Relaxed point defects in Sr3FeGaO6 (Cmmm)

Each is one defect in a periodic cell, named by the atoms that it adds and removes. Nearby atoms may have rearranged, and its site needn't be the most stable one. Unless it was free, the lattice is the bulk crystal's, which may come from another functional.

One interstitial O atom (Fe4Ga4O25Sr12), relaxed in r2SCAN+U with the lattice free:
45
Lattice="-10.0966 -2.7344 -0.0184 -10.0968 2.6981 -5.4494 10.0972 -2.7733 -5.4877" pbc="T T T"
O -8.249 -1.47 -9.611
O -1.632 -1.5 -9.528
Sr -6.406 -2.764 -8.215
O -3.945 -2.783 -8.223
Ga -2.086 -2.793 -8.223
Sr -10.09 -2.702 -8.229
O -10.092 -0.062 -8.206
Ga -8.167 -0.058 -8.206
O -6.222 -0.051 -8.204
Sr -3.702 -0.029 -8.196
O -1.646 -4.098 -6.923
O -11.916 -1.503 -6.768
O -8.26 -1.499 -6.767
O -1.725 -1.361 -6.789
O 1.75 -1.359 -6.788
O -8.257 1.349 -6.8
Sr -10.092 -0.039 -5.568
Fe -8.02 -2.777 -5.488
O -6.101 -2.774 -5.477
Sr -3.652 -2.771 -5.462
Sr 3.662 -2.77 -5.462
O 6.107 -2.78 -5.477
Fe 7.988 -2.781 -5.487
Sr -13.749 -0.052 -5.5
Sr -6.435 -0.051 -5.5
Fe -18.075 -0.041 -5.475
O -16.193 -0.042 -5.485
O -3.985 -0.048 -5.485
Fe -2.067 -0.045 -5.474
Sr 0.005 -2.783 -5.394
O -1.829 -4.171 -4.162
O -11.837 -1.463 -4.173
O -8.361 -1.461 -4.173
O -1.827 -1.323 -4.194
O 1.829 -1.319 -4.193
O -8.441 1.276 -4.039
Sr -6.384 -2.793 -2.766
O -3.865 -2.771 -2.758
Ga -1.92 -2.764 -2.756
Sr -3.681 -0.058 -2.747
Sr 0.003 -0.12 -2.733
Ga -8.001 -0.029 -2.739
O -6.141 -0.039 -2.739
O -1.837 -1.352 -1.351
O -8.455 -1.323 -1.434
